Relaxed structures from a DFT study of the reaction NH2* + aniline → NHPh* + NH3 (surface group's replacement) on GaN(10-10), with one NH2 on each top Ga and one H on each top N

They can include metastable forms and reference structures, such as a clean host or a free molecule. Learned potentials proposed many of the starting structures, and made any amorphous part.

A slab (C6Ga48H43N61), relaxed in r2SCAN+rVV10 with the first 72 atoms held:
158
Lattice="10.8451 0 0 -4.9375 9.0948 0 0 0 32.5" pbc="T T F"
H 2.153 0.94 6
H 4.947 2.454 6.001
H 7.739 3.969 6
H -0.313 5.485 6.001
H 2.476 7.003 6
H 5.271 8.517 6.001
H 4.32 0.944 6.148
H 7.113 2.458 6.148
H -0.94 3.975 6.149
H 1.854 5.49 6.149
H 4.644 7.007 6.148
H -3.407 8.523 6.148
N 1.445 0.383 6.471
N 4.237 1.899 6.471
N 7.03 3.414 6.471
N -1.023 4.93 6.472
N 1.769 6.446 6.472
N 4.561 7.962 6.471
H 8.385 1.216 7.479
H 0.332 2.733 7.479
H 3.125 4.248 7.479
H 5.918 5.764 7.479
H -2.135 7.279 7.479
H 0.656 8.796 7.479
Ga 1.394 0.711 8.309
Ga 4.186 2.227 8.309
Ga 6.979 3.743 8.309
Ga -1.074 5.258 8.309
Ga 1.718 6.775 8.31
Ga 4.51 8.29 8.309
N 8.537 0.934 8.448
N 0.484 2.45 8.448
N 3.276 3.966 8.448
N 6.068 5.481 8.448
N -1.985 6.997 8.448
N 0.807 8.513 8.448
Ga 6.809 0.778 9.312
N 3.084 0.95 9.274
Ga -1.244 2.294 9.312
N 5.876 2.466 9.274
Ga 1.548 3.81 9.312
N 8.668 3.982 9.274
Ga 4.341 5.326 9.312
N 0.615 5.498 9.275
Ga -3.712 6.841 9.312
N 3.407 7.013 9.274
Ga -0.92 8.357 9.312
N 6.199 8.529 9.274
N 7.122 0.198 11.128
Ga 2.79 1.514 11.105
N -0.93 1.714 11.127
Ga 5.582 3.03 11.106
N 1.862 3.23 11.127
Ga 8.374 4.546 11.106
N 4.654 4.745 11.127
Ga 0.321 6.062 11.106
N -3.399 6.261 11.127
Ga 3.113 7.577 11.106
N -0.607 7.777 11.128
Ga 5.905 9.093 11.105
Ga 5.421 0.001 12.048
N 1.697 0.198 12.031
Ga 8.213 1.517 12.048
N 4.489 1.714 12.031
Ga 0.16 3.033 12.048
N 7.282 3.229 12.032
Ga 2.952 4.549 12.048
N -0.771 4.745 12.032
Ga 5.745 6.064 12.048
N 2.021 6.261 12.031
Ga -2.309 7.58 12.048
N 4.813 7.777 12.031
Ga 1.398 0.761 13.862
N 8.518 0.956 13.876
Ga 4.188 2.275 13.865
N 0.465 2.472 13.877
Ga 6.978 3.791 13.865
N 3.256 3.985 13.877
Ga -1.075 5.306 13.864
N 6.047 5.502 13.877
Ga 1.716 6.822 13.861
N -2.005 7.017 13.875
Ga 4.512 8.339 13.861
N 0.786 8.534 13.876
Ga 6.816 0.759 14.796
N 3.098 0.958 14.791
Ga 9.609 2.275 14.798
N 5.888 2.474 14.792
Ga 1.557 3.787 14.802
N 8.678 3.988 14.79
Ga 4.347 5.301 14.799
N 0.627 5.501 14.784
Ga 7.141 6.819 14.797
N 3.42 7.015 14.775
Ga -0.915 8.336 14.798
N -4.629 8.535 14.778
Ga -0.008 0.028 16.592
N 7.111 0.199 16.619
Ga 2.786 1.534 16.611
N 9.909 1.72 16.623
Ga 5.581 3.044 16.616
N 1.858 3.229 16.634
Ga 8.368 4.559 16.612
N 4.646 4.737 16.632
Ga 0.313 6.079 16.601
N 7.437 6.252 16.627
Ga 3.103 7.603 16.587
N -0.622 7.769 16.623
N 4.828 7.766 17.447
N 1.716 0.173 17.482
N 4.512 1.683 17.494
N 7.305 3.198 17.503
N -0.75 4.721 17.488
N 2.041 6.244 17.471
Ga 8.23 1.463 17.599
Ga 0.167 2.995 17.596
Ga 2.958 4.522 17.589
Ga 5.74 6.05 17.567
Ga -2.304 7.539 17.587
Ga 0.495 9.044 17.584
H 1.536 0.534 18.424
H -0.934 5.096 18.425
H 1.86 6.631 18.405
H 4.648 8.144 18.386
H 4.365 2.005 18.454
H 7.129 3.544 18.451
N 8.592 0.728 19.292
N 0.491 2.352 19.342
N -2.013 6.873 19.332
N 0.822 8.359 19.31
N 3.222 3.976 19.392
N 5.965 5.513 19.36
H 7.858 0.07 19.55
H -0.193 1.637 19.583
H 2.548 3.236 19.6
H 5.183 4.91 19.609
H -2.768 6.24 19.59
H 0.096 7.696 19.574
H 8.623 1.406 20.048
H 2.99 4.733 20.032
H 5.924 6.3 20.003
H 0.822 9.093 20.012
H 0.398 3.064 20.06
H -1.988 7.59 20.05
H 4.878 2.99 20.642
H 7.068 4.087 20.792
N 5.267 2.137 21.03
C 7.391 3.254 21.411
H 4.57 1.597 21.518
C 6.511 2.19 21.647
H -1.516 4.078 21.76
C 8.668 3.239 21.955
C 6.942 1.128 22.452
H 6.272 0.294 22.64
C 9.1 2.176 22.742
C 8.221 1.125 22.989
H -0.747 2.168 23.162
H 8.535 0.289 23.603

A slab (C6Ga48H43N61), relaxed in r2SCAN+rVV10 with the first 72 atoms held:
158
Lattice="10.8451 0 0 -4.9375 9.0948 0 0 0 32.5" pbc="T T F"
H 2.153 0.94 6
H 4.947 2.454 6.001
H 7.739 3.969 6
H -0.313 5.485 6.001
H 2.476 7.002 6
H 5.27 8.517 6.001
H 4.32 0.944 6.148
H 7.113 2.458 6.148
H -0.94 3.975 6.149
H 1.854 5.49 6.149
H 4.644 7.007 6.148
H -3.407 8.523 6.148
N 1.445 0.383 6.471
N 4.237 1.899 6.471
N 7.03 3.414 6.471
N -1.023 4.93 6.472
N 1.769 6.446 6.472
N 4.561 7.962 6.471
H 8.385 1.216 7.479
H 0.332 2.733 7.479
H 3.125 4.248 7.479
H 5.918 5.764 7.479
H -2.136 7.279 7.479
H 0.656 8.796 7.479
Ga 1.394 0.711 8.309
Ga 4.186 2.227 8.309
Ga 6.978 3.742 8.309
Ga -1.074 5.258 8.31
Ga 1.718 6.775 8.31
Ga 4.51 8.29 8.309
N 8.537 0.934 8.448
N 0.484 2.45 8.448
N 3.276 3.966 8.448
N 6.068 5.481 8.448
N -1.985 6.997 8.448
N 0.807 8.513 8.448
Ga 6.809 0.778 9.312
N 3.084 0.95 9.274
Ga -1.244 2.294 9.312
N 5.876 2.466 9.274
Ga 1.548 3.81 9.312
N 8.668 3.982 9.274
Ga 4.341 5.326 9.312
N 0.615 5.498 9.275
Ga -3.712 6.842 9.312
N 3.407 7.013 9.274
Ga -0.92 8.357 9.312
N 6.199 8.529 9.274
N 7.122 0.198 11.128
Ga 2.79 1.514 11.105
N -0.93 1.714 11.127
Ga 5.582 3.03 11.106
N 1.862 3.23 11.127
Ga 8.374 4.546 11.106
N 4.654 4.746 11.127
Ga 0.321 6.062 11.106
N -3.399 6.261 11.127
Ga 3.113 7.577 11.106
N -0.607 7.777 11.128
Ga 5.905 9.093 11.105
Ga 5.421 0.001 12.048
N 1.697 0.198 12.031
Ga 8.213 1.517 12.047
N 4.49 1.714 12.031
Ga 0.16 3.033 12.048
N 7.282 3.229 12.032
Ga 2.952 4.549 12.048
N -0.771 4.745 12.031
Ga 5.744 6.064 12.048
N 2.021 6.261 12.031
Ga -2.309 7.58 12.048
N 4.813 7.777 12.031
Ga 1.395 0.76 13.864
N 8.518 0.955 13.874
Ga 4.186 2.275 13.865
N 0.464 2.47 13.877
Ga 6.978 3.79 13.864
N 3.256 3.986 13.878
Ga -1.076 5.306 13.862
N 6.047 5.502 13.878
Ga 1.719 6.823 13.861
N -2.007 7.017 13.876
Ga 4.512 8.339 13.862
N 0.787 8.534 13.876
Ga 6.816 0.759 14.796
N 3.095 0.958 14.791
Ga 9.608 2.272 14.798
N 5.886 2.473 14.789
Ga 1.556 3.786 14.799
N 8.679 3.986 14.785
Ga 4.349 5.302 14.801
N 0.628 5.5 14.777
Ga 7.139 6.82 14.801
N 3.423 7.018 14.779
Ga -0.916 8.338 14.795
N -4.632 8.536 14.787
Ga -0.008 0.018 16.606
N 7.118 0.201 16.619
Ga 2.785 1.531 16.615
N 9.907 1.711 16.626
Ga 5.578 3.042 16.612
N 1.854 3.225 16.633
Ga 8.366 4.563 16.604
N 4.644 4.736 16.636
Ga 0.309 6.085 16.59
N 7.434 6.256 16.629
Ga 3.109 7.605 16.592
N -0.622 7.774 16.617
N 1.717 0.17 17.494
N 4.513 1.678 17.49
N 7.303 3.204 17.489
N -0.751 4.726 17.472
N 2.035 6.25 17.456
N 4.831 7.753 17.478
Ga 8.221 1.477 17.593
Ga 0.159 3.003 17.584
Ga 2.948 4.53 17.574
Ga 5.751 6.029 17.589
Ga -2.297 7.534 17.594
Ga 0.499 9.04 17.583
H 1.548 0.517 18.441
H 7.114 3.573 18.428
H -0.931 5.111 18.407
H 1.858 6.627 18.395
H 4.648 8.122 18.417
H 4.373 1.989 18.454
N 8.552 0.81 19.329
N 6.031 5.378 19.342
N -1.964 6.841 19.312
N 0.853 8.354 19.299
N 0.447 2.401 19.352
N 3.147 4.016 19.392
H 7.827 0.141 19.585
H -0.208 1.652 19.572
H 2.39 3.366 19.603
H 5.23 4.812 19.616
H -2.681 6.173 19.583
H 0.144 7.673 19.564
H 8.541 1.526 20.049
H 3.001 4.81 20.011
H 6.109 6.111 20.04
H 0.814 9.076 20.011
H 0.289 3.118 20.054
H -1.916 7.529 20.058
H 4.434 2.899 20.447
H 2.461 1.505 20.588
N 5.019 2.19 20.899
C 3 0.927 21.333
H 5.838 2.572 21.345
C 4.34 1.22 21.622
H -3.638 8.81 21.773
C -2.596 9.004 22.008
C 4.994 0.453 22.596
H 6.034 0.662 22.827
C -1.941 8.241 22.969
C -0.609 8.525 23.255
H -2.457 7.444 23.49
H -0.08 7.946 24.002

A slab (C6Ga48H40N60), relaxed in r2SCAN+rVV10 with the first 72 atoms held:
154
Lattice="10.8451 0 0 -4.9375 9.0948 0 0 0 32.5" pbc="T T F"
H 2.153 0.94 6
H 4.947 2.454 6.001
H 7.739 3.969 6
H -0.313 5.485 6.001
H 2.476 7.003 6
H 5.271 8.517 6.001
H 4.32 0.944 6.148
H 7.113 2.458 6.148
H -0.94 3.975 6.149
H 1.854 5.49 6.149
H 4.644 7.007 6.148
H -3.407 8.523 6.148
N 1.445 0.383 6.471
N 4.237 1.899 6.471
N 7.03 3.414 6.471
N -1.023 4.93 6.472
N 1.769 6.446 6.472
N 4.561 7.962 6.471
H 8.385 1.216 7.479
H 0.332 2.733 7.479
H 3.125 4.248 7.479
H 5.918 5.764 7.479
H -2.135 7.279 7.479
H 0.656 8.796 7.479
Ga 1.394 0.711 8.309
Ga 4.186 2.227 8.309
Ga 6.979 3.743 8.309
Ga -1.074 5.258 8.309
Ga 1.718 6.775 8.31
Ga 4.51 8.29 8.309
N 8.537 0.934 8.448
N 0.484 2.45 8.448
N 3.276 3.966 8.448
N 6.068 5.481 8.448
N -1.985 6.997 8.448
N 0.807 8.513 8.448
Ga 6.809 0.778 9.312
N 3.084 0.95 9.274
Ga -1.244 2.294 9.312
N 5.876 2.466 9.274
Ga 1.548 3.81 9.312
N 8.668 3.982 9.274
Ga 4.341 5.326 9.312
N 0.615 5.498 9.275
Ga -3.712 6.841 9.312
N 3.407 7.013 9.274
Ga -0.92 8.357 9.312
N 6.199 8.529 9.274
N 7.122 0.198 11.128
Ga 2.79 1.514 11.105
N -0.93 1.714 11.127
Ga 5.582 3.03 11.106
N 1.862 3.23 11.127
Ga 8.374 4.546 11.106
N 4.654 4.745 11.127
Ga 0.321 6.062 11.106
N -3.399 6.261 11.127
Ga 3.113 7.577 11.106
N -0.607 7.777 11.128
Ga 5.905 9.093 11.105
Ga 5.421 0.001 12.048
N 1.697 0.198 12.031
Ga 8.213 1.517 12.048
N 4.489 1.714 12.031
Ga 0.16 3.033 12.048
N 7.282 3.229 12.032
Ga 2.952 4.549 12.048
N -0.771 4.745 12.032
Ga 5.745 6.064 12.048
N 2.021 6.261 12.031
Ga -2.309 7.58 12.048
N 4.813 7.777 12.031
Ga 1.395 0.76 13.863
N 8.517 0.957 13.878
Ga 4.186 2.275 13.862
N 0.463 2.47 13.878
Ga 6.979 3.791 13.864
N 3.256 3.986 13.875
Ga -1.074 5.307 13.863
N 6.048 5.503 13.876
Ga 1.718 6.823 13.863
N -2.005 7.018 13.876
Ga 4.51 8.34 13.863
N 0.787 8.534 13.877
Ga 6.815 0.757 14.797
N 3.097 0.955 14.784
Ga 9.608 2.274 14.802
N 5.888 2.471 14.783
Ga 1.556 3.788 14.799
N -2.165 3.988 14.788
Ga 4.347 5.305 14.796
N 0.628 5.502 14.784
Ga 7.14 6.821 14.798
N 3.42 7.021 14.785
Ga -0.914 8.335 14.8
N -4.635 8.537 14.786
Ga -0.004 0.022 16.603
N 7.116 0.198 16.628
Ga 2.786 1.531 16.605
N 9.902 1.713 16.637
Ga 5.566 3.049 16.599
N 1.856 3.226 16.624
Ga -2.477 4.572 16.606
N 4.642 4.744 16.622
Ga 0.316 6.078 16.603
N 7.435 6.262 16.624
Ga 3.103 7.597 16.601
N -0.616 7.771 16.627
N 1.719 0.172 17.482
N 4.512 1.685 17.483
N 7.289 3.217 17.476
N -0.748 4.717 17.487
N 2.043 6.235 17.481
N 4.83 7.76 17.48
Ga 8.206 1.504 17.573
Ga 0.178 2.992 17.596
Ga 2.96 4.509 17.591
Ga 5.747 6.026 17.581
Ga -2.302 7.542 17.593
Ga 0.49 9.054 17.592
H 1.538 0.559 18.417
H 4.335 2.062 18.421
H 7.112 3.568 18.423
H -0.926 5.108 18.42
H 1.856 6.609 18.418
H 4.674 8.088 18.434
N 0.521 2.284 19.311
N 3.292 3.836 19.318
N 6.056 5.422 19.33
N -1.995 6.858 19.324
N 0.82 8.374 19.319
N 8.367 0.893 19.365
H 2.975 9.083 19.463
H -0.247 1.673 19.585
H 2.592 3.15 19.589
H 5.413 4.685 19.607
H -2.737 6.202 19.568
H 0.096 7.71 19.586
H 8.834 3.519 19.716
H 0.561 2.987 20.042
H 0.852 9.079 20.049
H 3.321 4.53 20.056
H 6.024 6.127 20.059
H -1.98 7.56 20.057
C 8.146 1.639 20.517
C 8.428 3.013 20.584
C 7.653 1.025 21.685
C 8.215 3.735 21.749
H 2.512 9.053 21.67
H -2.402 4.795 21.756
C 7.442 1.754 22.844
C 7.717 3.118 22.89
H 7.061 1.249 23.724
H 7.552 3.685 23.797

A slab (C6Ga48H40N60), relaxed in r2SCAN+rVV10 with the first 72 atoms held:
154
Lattice="10.8451 0 0 -4.9375 9.0948 0 0 0 32.5" pbc="T T F"
H 2.153 0.94 6
H 4.947 2.454 6.001
H 7.739 3.969 6
H -0.313 5.485 6.001
H 2.476 7.003 6
H 5.271 8.517 6.001
H 4.32 0.944 6.148
H 7.113 2.458 6.148
H -0.94 3.975 6.149
H 1.854 5.49 6.149
H 4.644 7.007 6.148
H -3.407 8.523 6.148
N 1.445 0.383 6.471
N 4.237 1.899 6.471
N 7.03 3.414 6.471
N -1.023 4.93 6.472
N 1.769 6.446 6.472
N 4.561 7.962 6.471
H 8.385 1.216 7.479
H 0.332 2.733 7.479
H 3.125 4.248 7.479
H 5.918 5.764 7.479
H -2.135 7.279 7.479
H 0.656 8.796 7.479
Ga 1.394 0.711 8.309
Ga 4.186 2.227 8.309
Ga 6.979 3.743 8.309
Ga -1.074 5.258 8.309
Ga 1.718 6.775 8.31
Ga 4.51 8.29 8.309
N 8.537 0.934 8.448
N 0.484 2.45 8.448
N 3.276 3.966 8.448
N 6.068 5.481 8.448
N -1.985 6.997 8.448
N 0.807 8.513 8.448
Ga 6.809 0.778 9.312
N 3.084 0.95 9.274
Ga -1.244 2.294 9.312
N 5.876 2.466 9.274
Ga 1.548 3.81 9.312
N 8.668 3.982 9.274
Ga 4.341 5.326 9.312
N 0.615 5.498 9.275
Ga -3.712 6.841 9.312
N 3.407 7.013 9.274
Ga -0.92 8.357 9.312
N 6.199 8.529 9.274
N 7.122 0.198 11.128
Ga 2.79 1.514 11.105
N -0.93 1.714 11.127
Ga 5.582 3.03 11.106
N 1.862 3.23 11.127
Ga 8.374 4.546 11.106
N 4.654 4.745 11.127
Ga 0.321 6.062 11.106
N -3.399 6.261 11.127
Ga 3.113 7.577 11.106
N -0.607 7.777 11.128
Ga 5.905 9.093 11.105
Ga 5.421 0.001 12.048
N 1.697 0.198 12.031
Ga 8.213 1.517 12.048
N 4.489 1.714 12.031
Ga 0.16 3.033 12.048
N 7.282 3.229 12.032
Ga 2.952 4.549 12.048
N -0.771 4.745 12.032
Ga 5.745 6.064 12.048
N 2.021 6.261 12.031
Ga -2.309 7.58 12.048
N 4.813 7.777 12.031
Ga 1.394 0.758 13.863
N 8.517 0.957 13.878
Ga 4.185 2.275 13.862
N 0.466 2.47 13.875
Ga 6.977 3.791 13.864
N 3.258 3.989 13.877
Ga -1.075 5.308 13.861
N 6.048 5.503 13.878
Ga 1.717 6.821 13.864
N -2.006 7.019 13.877
Ga 4.508 8.339 13.862
N 0.789 8.535 13.878
Ga 6.815 0.758 14.8
N 3.095 0.955 14.782
Ga -1.233 2.276 14.794
N 5.885 2.471 14.789
Ga 1.557 3.79 14.798
N -2.166 3.988 14.783
Ga 4.349 5.306 14.802
N 0.623 5.5 14.78
Ga 7.14 6.821 14.802
N 3.42 7.021 14.784
Ga -0.912 8.336 14.8
N 6.208 8.533 14.785
Ga -0.007 0.02 16.602
N 7.122 0.208 16.634
Ga 2.785 1.529 16.601
N -0.927 1.718 16.624
Ga 5.56 3.043 16.605
N 1.864 3.227 16.623
Ga -2.472 4.578 16.597
N 4.654 4.744 16.635
Ga 0.311 6.077 16.602
N 7.437 6.263 16.634
Ga 3.095 7.595 16.603
N -0.614 7.775 16.622
N 1.713 0.175 17.474
N 4.508 1.673 17.494
N 7.292 3.221 17.461
N -0.759 4.717 17.489
N 2.036 6.226 17.459
N 4.82 7.76 17.487
Ga 8.228 1.508 17.551
Ga 0.186 3.007 17.591
Ga 2.963 4.523 17.587
Ga 5.753 6.038 17.595
Ga -2.292 7.547 17.599
Ga 0.502 9.035 17.605
H 1.499 0.511 18.418
H 4.265 2.04 18.422
H 7.16 3.501 18.433
H -0.942 5.107 18.422
H 1.83 6.646 18.382
H 4.617 8.08 18.436
N 0.55 2.36 19.326
N 3.319 3.898 19.337
N -1.965 6.927 19.342
N 0.918 8.248 19.252
N 8.629 1.14 19.367
N 6.064 5.711 19.416
H 9.634 1.059 19.506
H 6.09 1.994 19.587
H 1.519 2.529 19.583
H 4.172 4.35 19.659
H -2.827 6.475 19.659
H 0.15 7.742 19.678
H 6.237 4.79 19.8
H 2.604 4.184 19.999
H -1.796 7.677 20.006
H 1.355 8.83 19.955
H -0.016 2.791 20.051
H 5.483 6.214 20.075
C 8.042 1.724 20.471
C 6.699 2.152 20.469
C 6.118 2.721 21.596
H 5.074 3.014 21.551
H 9.79 1.549 21.716
C 8.763 1.896 21.671
C 8.177 2.474 22.785
C 6.85 2.898 22.763
H 6.396 3.344 23.638
H 8.764 2.588 23.689

A slab (C6Ga48H40N60), relaxed in r2SCAN+rVV10 with the first 72 atoms held:
154
Lattice="10.8451 0 0 -4.9375 9.0948 0 0 0 32.5" pbc="T T F"
H 2.153 0.94 6
H 4.947 2.454 6.001
H 7.739 3.969 6
H -0.313 5.485 6.001
H 2.476 7.003 6
H 5.271 8.517 6.001
H 4.32 0.944 6.148
H 7.113 2.458 6.148
H -0.94 3.975 6.149
H 1.854 5.49 6.149
H 4.644 7.007 6.148
H -3.407 8.523 6.148
N 1.445 0.383 6.471
N 4.237 1.899 6.471
N 7.03 3.414 6.471
N -1.023 4.93 6.472
N 1.769 6.446 6.472
N 4.561 7.962 6.471
H 8.385 1.216 7.479
H 0.332 2.733 7.479
H 3.125 4.248 7.479
H 5.918 5.764 7.479
H -2.135 7.279 7.479
H 0.656 8.796 7.479
Ga 1.394 0.711 8.309
Ga 4.186 2.227 8.309
Ga 6.979 3.743 8.309
Ga -1.074 5.258 8.309
Ga 1.718 6.775 8.31
Ga 4.51 8.29 8.309
N 8.537 0.934 8.448
N 0.484 2.45 8.448
N 3.276 3.966 8.448
N 6.068 5.481 8.448
N -1.985 6.997 8.448
N 0.807 8.513 8.448
Ga 6.809 0.778 9.312
N 3.084 0.95 9.274
Ga -1.244 2.294 9.312
N 5.876 2.466 9.274
Ga 1.548 3.81 9.312
N 8.668 3.982 9.274
Ga 4.341 5.326 9.312
N 0.615 5.498 9.275
Ga -3.712 6.841 9.312
N 3.407 7.013 9.274
Ga -0.92 8.357 9.312
N 6.199 8.529 9.274
N 7.122 0.198 11.128
Ga 2.79 1.514 11.105
N -0.93 1.714 11.127
Ga 5.582 3.03 11.106
N 1.862 3.23 11.127
Ga 8.374 4.546 11.106
N 4.654 4.745 11.127
Ga 0.321 6.062 11.106
N -3.399 6.261 11.127
Ga 3.113 7.577 11.106
N -0.607 7.777 11.128
Ga 5.905 9.093 11.105
Ga 5.421 0.001 12.048
N 1.697 0.198 12.031
Ga 8.213 1.517 12.048
N 4.489 1.714 12.031
Ga 0.16 3.033 12.048
N 7.282 3.229 12.032
Ga 2.952 4.549 12.048
N -0.771 4.745 12.032
Ga 5.745 6.064 12.048
N 2.021 6.261 12.031
Ga -2.309 7.58 12.048
N 4.813 7.777 12.031
Ga 1.395 0.759 13.862
N 8.517 0.957 13.878
Ga 4.186 2.275 13.863
N 0.466 2.471 13.875
Ga 6.976 3.791 13.865
N 3.259 3.988 13.877
Ga -1.075 5.307 13.862
N 6.048 5.504 13.879
Ga 1.716 6.821 13.862
N -2.006 7.018 13.876
Ga 4.508 8.339 13.862
N 0.789 8.535 13.878
Ga 6.816 0.76 14.801
N 3.095 0.954 14.783
Ga -1.234 2.276 14.795
N 5.884 2.472 14.791
Ga 1.558 3.789 14.798
N 8.678 3.988 14.786
Ga 4.347 5.306 14.801
N 0.625 5.5 14.78
Ga -3.704 6.821 14.799
N 3.417 7.02 14.781
Ga -0.912 8.335 14.799
N -4.634 8.534 14.783
Ga -0.008 0.026 16.597
N 7.12 0.212 16.635
Ga 2.786 1.528 16.601
N -0.929 1.723 16.624
Ga 5.57 3.043 16.61
N 1.869 3.228 16.622
Ga -2.478 4.566 16.603
N 4.655 4.743 16.633
Ga 0.316 6.077 16.6
N 7.441 6.26 16.634
Ga 3.09 7.598 16.599
N -0.616 7.771 16.621
N 1.716 0.17 17.483
N 4.51 1.67 17.492
N 7.29 3.219 17.485
N -0.755 4.715 17.482
N 2.039 6.222 17.47
N 4.815 7.77 17.459
Ga 8.228 1.51 17.57
Ga 0.191 3 17.59
Ga 2.971 4.521 17.59
Ga 5.75 6.047 17.577
Ga -2.297 7.546 17.59
Ga 0.506 9.031 17.605
H 1.494 0.533 18.418
H 4.267 1.997 18.431
H 7.11 3.572 18.431
H -0.896 5.077 18.429
H 1.822 6.654 18.386
H 4.62 8.065 18.418
N 0.574 2.359 19.32
N 3.292 3.86 19.336
N -1.925 6.964 19.346
N 0.898 8.233 19.251
N 8.671 1.074 19.354
N 6.026 5.557 19.374
H 9.676 0.974 19.469
H 1.518 2.636 19.589
H 4.271 3.896 19.601
H -2.437 6.14 19.64
H 6.173 2.003 19.661
H 0.092 7.763 19.653
H 5.15 5.514 19.884
H 6.572 6.262 19.859
H -0.05 2.702 20.044
H 1.334 8.811 19.959
H 2.785 4.351 20.065
H -2.056 7.659 20.073
C 8.106 1.571 20.513
C 6.779 2.031 20.561
H 9.864 1.241 21.714
C 8.842 1.609 21.715
C 6.222 2.507 21.739
H 5.191 2.847 21.734
C 8.278 2.09 22.885
C 6.963 2.545 22.913
H 8.874 2.105 23.79
H 6.525 2.916 23.831

A slab (C6Ga48H40N60), relaxed in r2SCAN+rVV10 with the first 72 atoms held:
154
Lattice="10.8451 0 0 -4.9375 9.0948 0 0 0 32.5" pbc="T T F"
H 2.153 0.94 6
H 4.947 2.454 6.001
H 7.739 3.969 6
H -0.313 5.485 6.001
H 2.476 7.002 6
H 5.27 8.517 6.001
H 4.32 0.944 6.148
H 7.113 2.458 6.148
H -0.94 3.975 6.149
H 1.854 5.49 6.149
H 4.644 7.007 6.148
H -3.407 8.523 6.148
N 1.445 0.383 6.471
N 4.237 1.899 6.471
N 7.03 3.414 6.471
N -1.023 4.93 6.472
N 1.769 6.446 6.472
N 4.561 7.962 6.471
H 8.385 1.216 7.479
H 0.332 2.733 7.479
H 3.125 4.248 7.479
H 5.918 5.764 7.479
H -2.136 7.279 7.479
H 0.656 8.796 7.479
Ga 1.394 0.711 8.309
Ga 4.186 2.227 8.309
Ga 6.978 3.742 8.309
Ga -1.074 5.258 8.31
Ga 1.718 6.775 8.31
Ga 4.51 8.29 8.309
N 8.537 0.934 8.448
N 0.484 2.45 8.448
N 3.276 3.966 8.448
N 6.068 5.481 8.448
N -1.985 6.997 8.448
N 0.807 8.513 8.448
Ga 6.809 0.778 9.312
N 3.084 0.95 9.274
Ga -1.244 2.294 9.312
N 5.876 2.466 9.274
Ga 1.548 3.81 9.312
N 8.668 3.982 9.274
Ga 4.341 5.326 9.312
N 0.615 5.498 9.275
Ga -3.712 6.842 9.312
N 3.407 7.013 9.274
Ga -0.92 8.357 9.312
N 6.199 8.529 9.274
N 7.122 0.198 11.128
Ga 2.79 1.514 11.105
N -0.93 1.714 11.127
Ga 5.582 3.03 11.106
N 1.862 3.23 11.127
Ga 8.374 4.546 11.106
N 4.654 4.746 11.127
Ga 0.321 6.062 11.106
N -3.399 6.261 11.127
Ga 3.113 7.577 11.106
N -0.607 7.777 11.128
Ga 5.905 9.093 11.105
Ga 5.421 0.001 12.048
N 1.697 0.198 12.031
Ga 8.213 1.517 12.047
N 4.49 1.714 12.031
Ga 0.16 3.033 12.048
N 7.282 3.229 12.032
Ga 2.952 4.549 12.048
N -0.771 4.745 12.031
Ga 5.744 6.064 12.048
N 2.021 6.261 12.031
Ga -2.309 7.58 12.048
N 4.813 7.777 12.031
Ga 1.395 0.76 13.863
N 8.517 0.956 13.877
Ga 4.186 2.274 13.862
N 0.462 2.47 13.878
Ga 6.979 3.791 13.864
N 3.256 3.986 13.875
Ga -1.074 5.306 13.863
N 6.048 5.503 13.876
Ga 1.718 6.822 13.863
N -2.005 7.018 13.876
Ga 4.51 8.34 13.862
N 0.787 8.533 13.877
Ga 6.816 0.756 14.797
N 3.097 0.955 14.784
Ga 9.608 2.273 14.801
N 5.888 2.47 14.782
Ga 1.556 3.787 14.799
N -2.164 3.987 14.788
Ga 4.347 5.304 14.796
N 0.628 5.502 14.784
Ga 7.14 6.821 14.798
N 3.42 7.02 14.784
Ga -0.913 8.334 14.801
N -4.634 8.536 14.785
Ga -0.004 0.021 16.603
N 7.116 0.197 16.628
Ga 2.786 1.53 16.605
N 9.902 1.712 16.636
Ga 5.567 3.047 16.599
N 1.856 3.225 16.625
Ga -2.477 4.571 16.606
N 4.643 4.742 16.622
Ga 0.316 6.078 16.603
N 7.436 6.26 16.624
Ga 3.103 7.595 16.601
N -0.615 7.77 16.627
N 1.719 0.171 17.481
N 4.512 1.684 17.483
N 7.29 3.215 17.476
N -0.748 4.717 17.487
N 2.043 6.233 17.48
N 4.832 7.758 17.478
Ga 8.207 1.502 17.573
Ga 0.178 2.992 17.596
Ga 2.96 4.508 17.592
Ga 5.748 6.023 17.581
Ga -2.302 7.541 17.593
Ga 0.491 9.053 17.593
H 1.538 0.557 18.416
H 4.336 2.06 18.422
H 7.112 3.566 18.423
H -0.924 5.104 18.422
H 1.855 6.61 18.417
H 4.678 8.086 18.434
N 0.517 2.286 19.313
N 3.291 3.833 19.318
N 6.058 5.416 19.329
N -1.996 6.863 19.326
N 0.822 8.367 19.317
N 8.376 0.885 19.363
H 2.996 9.068 19.455
H -0.251 1.674 19.584
H 2.59 3.148 19.588
H 5.411 4.682 19.606
H -2.732 6.2 19.569
H 0.09 7.714 19.591
H 8.807 3.516 19.736
H 0.552 2.99 20.044
H 0.875 9.07 20.047
H 3.321 4.527 20.057
H 6.031 6.12 20.059
H -1.992 7.567 20.058
C 8.143 1.619 20.521
C 8.406 2.996 20.599
C 7.659 0.987 21.682
H 2.537 9.012 21.658
C 8.178 3.705 21.769
H -2.457 4.769 21.786
C 7.435 1.703 22.847
C 7.687 3.07 22.904
H 7.062 1.184 23.723
H 7.51 3.627 23.815
